Relaxed crystal structures

LaPd3Be (Pm-3m), relaxed in PBEsol:
{"group": "Pm-3m", "cell": {"a": 4.399}, "sites": [["La", "1a", 0, 0, 0], ["Be", "1b", 0.5, 0.5, 0.5], ["Pd", "3c", 0, 0.5, 0.5]]}

LaZn2Si2 (I4/mmm), relaxed in PBEsol:
{"group": "I4/mmm", "cell": {"a": 4.128, "c": 10.603}, "sites": [["La", "2a", 0, 0, 0], ["Zn", "4d", 0, 0.5, 0.25], ["Si", "4e", 0, 0, 0.386]]}

LaY2Ag3 (P-3m1), relaxed in r2SCAN:
{"group": "P-3m1", "cell": {"a": 5.215, "c": 6.421}, "sites": [["La", "1a", 0, 0, 0], ["Y", "2d", "1/3", "2/3", 0.339], ["Ag", "1b", 0, 0, 0.5], ["Ag", "2d", "1/3", "2/3", 0.8163]]}

LaCu3Ga2 (Cmmm), relaxed in r2SCAN:
{"group": "Cmmm", "cell": {"a": 5.341, "b": 8.981, "c": 4.162}, "sites": [["La", "2a", 0, 0, 0], ["Cu", "4i", 0, 0.3398, 0], ["Cu", "2c", 0.5, 0, 0.5], ["Ga", "4f", 0.25, 0.25, 0.5]]}

LaCu3BeSi (P-6m2), relaxed in PBEsol:
{"group": "P-6m2", "cell": {"a": 5.237, "c": 3.73}, "sites": [["La", "1a", 0, 0, 0], ["Be", "1c", "1/3", "2/3", 0], ["Si", "1e", "2/3", "1/3", 0], ["Cu", "3k", 0.4952, 0.5048, 0.5]]}

LiLaCd2 (Fm-3m), relaxed in r2SCAN:
{"group": "Fm-3m", "cell": {"a": 7.407}, "sites": [["La", "4a", 0, 0, 0], ["Li", "4b", 0.5, 0.5, 0.5], ["Cd", "8c", 0.25, 0.25, 0.25]]}

LaCd (Pm-3m), no spin, relaxed in r2SCAN:
{"group": "Pm-3m", "cell": {"a": 3.931}, "sites": [["La", "1a", 0, 0, 0], ["Cd", "1b", 0.5, 0.5, 0.5]]}

LaRhZn2Al2 (Cmmm), relaxed in PBEsol:
{"group": "Cmmm", "cell": {"a": 5.582, "b": 8.833, "c": 4.319}, "sites": [["La", "2a", 0, 0, 0], ["Zn", "4i", 0, 0.3468, 0], ["Rh", "2c", 0.5, 0, 0.5], ["Al", "4f", 0.25, 0.25, 0.5]]}
